Relaxed structures: In0.375Ga0.625As0.125Sb0.875/AlAs0.125Sb0.875 on GaSb(001)

Each layer is strained to the substrate's lattice, and an alloy is one quasirandom cell.

A superlattice of the two layers (Al24As8Ga15In9Sb40), relaxed in r2SCAN:
96
Lattice="8.6394 0 0 0 8.6394 0 0 0 37.2144" pbc="T T T"
Ga 4.385 4.209 0.788
In 4.409 0.099 0.85
In 8.559 4.298 0.905
In 8.526 0.019 0.96
Sb 2.282 4.271 2.409
As 6.339 4.279 2.37
Sb 2.179 0.033 2.529
As 6.434 0.026 2.542
Ga 6.402 6.435 3.772
Ga 6.43 2.195 3.854
Ga 2.214 6.439 3.913
Ga 2.19 2.19 4.029
Sb 8.604 6.383 5.291
Sb 8.596 2.259 5.422
Sb 4.349 2.16 5.539
Sb 4.34 6.469 5.453
Ga 4.332 4.352 7.027
Ga 8.623 4.374 6.993
Ga 4.333 8.597 7.03
In 8.626 8.593 7.012
Sb 2.154 4.402 8.544
Sb 6.484 4.412 8.542
Sb 6.38 8.547 8.659
Sb 2.259 8.555 8.664
In 6.441 2.2 10.223
Ga 6.445 6.438 10.216
In 2.208 2.203 10.284
Ga 2.201 6.434 10.251
Sb 8.614 6.465 11.714
Sb 4.357 6.36 11.845
Sb 8.61 2.156 11.92
Sb 4.363 2.279 12.054
Ga 4.435 4.381 13.631
In 8.522 4.375 13.572
In 4.413 8.58 13.557
In 8.54 8.569 13.555
Sb 2.231 4.364 15.115
As 6.401 4.357 15.178
Sb 2.154 8.601 15.187
As 6.477 8.607 15.195
Ga 6.46 2.14 16.515
Ga 2.175 2.182 16.603
Ga 6.464 6.502 16.582
Ga 2.154 6.461 16.705
Sb 4.328 2.137 18.119
Sb 8.63 2.157 18.09
Sb 4.33 6.506 18.174
Sb 8.614 6.486 18.192
Al 4.34 4.308 19.643
Al 0.093 0.043 19.741
Al 4.231 0.016 19.74
Al 8.617 4.281 19.681
As 2.176 0.039 21.188
Sb 6.47 0.036 21.207
Sb 2.179 4.296 21.186
Sb 6.458 4.284 21.234
Al 2.169 6.59 22.592
Al 2.256 2.067 22.7
Al 6.477 6.49 22.704
Al 6.366 2.148 22.818
Sb 0.02 2.145 24.203
As 4.287 2.14 24.211
Sb 0.03 6.497 24.195
Sb 4.294 6.495 24.203
Al 4.315 0.101 25.671
Al 4.302 4.214 25.652
Al 0.017 4.319 25.738
Al 0.004 0.003 25.759
Sb 2.182 0.015 27.263
Sb 6.459 0.017 27.263
Sb 2.18 4.305 27.267
Sb 6.462 4.305 27.27
Al 2.161 2.157 28.824
Al 2.175 6.484 28.802
Al 6.469 6.5 28.833
Al 6.486 2.142 28.855
Sb 0.027 2.131 30.399
Sb 4.301 2.138 30.384
Sb 0.026 6.513 30.395
Sb 4.3 6.508 30.382
Al 0.023 4.31 31.908
Al 4.308 4.325 31.882
Al 0.123 0.018 32.036
Al 4.212 0.003 31.981
Sb 6.452 0.02 33.439
Sb 6.469 4.302 33.412
As 2.206 0.026 33.49
Sb 2.183 4.315 33.469
Al 6.471 6.471 34.93
Al 2.192 6.584 34.908
Al 2.286 2.082 34.98
Al 6.363 2.172 35.005
Sb 8.634 2.133 36.384
Sb 0.002 6.505 36.422
As 4.338 2.222 36.454
Sb 4.34 6.413 36.491
